Relaxed crystal structures

BeB2O4 (Ibam), relaxed in r2SCAN+rVV10:
{"group": "Ibam", "cell": {"a": 12.426, "b": 4.666, "c": 4.662}, "sites": [["Be", "4a", 0, 0, 0.25], ["B", "8j", 0.1375, 0.3944, 0], ["O", "8j", 0.062, 0.1821, 0], ["O", "8f", 0.3228, 0, 0.25]]}

MgB2O4 (C2/c), relaxed in r2SCAN+rVV10:
{"group": "C2/c", "cell": {"a": 11.58, "b": 4.294, "c": 5.593, "beta": 106.01}, "sites": [["Mg", "4e", 0, 0.3712, 0.25], ["B", "8f", 0.1913, 0.8277, 0.2002], ["O", "8f", 0.0824, 0.7104, 0.1053], ["O", "8f", 0.2037, 0.1514, 0.2215]]}

MgB2O4 (P-1), relaxed in r2SCAN+rVV10:
{"group": "P-1", "cell": {"a": 6.109, "b": 4.29, "c": 5.613, "alpha": 97.43, "beta": 104.5, "gamma": 104.67}, "sites": [["Mg", "2i", 0.0423, 0.3998, 0.2478], ["B", "2i", 0.3702, 0.0131, 0.1951], ["B", "2i", 0.6055, 0.6186, 0.2924], ["O", "2i", 0.1513, 0.8079, 0.1101], ["O", "2i", 0.8195, 0.5921, 0.3878], ["O", "2i", 0.3953, 0.3525, 0.2194], ["O", "2i", 0.5755, 0.925, 0.2692]]}

CaCo2O4 (Pm), relaxed in r2SCAN+rVV10:
{"group": "Pm", "cell": {"a": 4.797, "b": 2.908, "c": 5.56, "beta": 107.12}, "sites": [["Ca", "1a", 0.167, 0, 0.5], ["Co", "1a", -0.0051, 0, -0.0159], ["Co", "1b", 0.5004, 0.5, 0.0025], ["O", "1a", 0.3911, 0, 0.1808], ["O", "1b", 0.9076, 0.5, 0.1803], ["O", "1a", 0.5944, 0, 0.8127], ["O", "1b", 0.0999, 0.5, 0.8008]]}
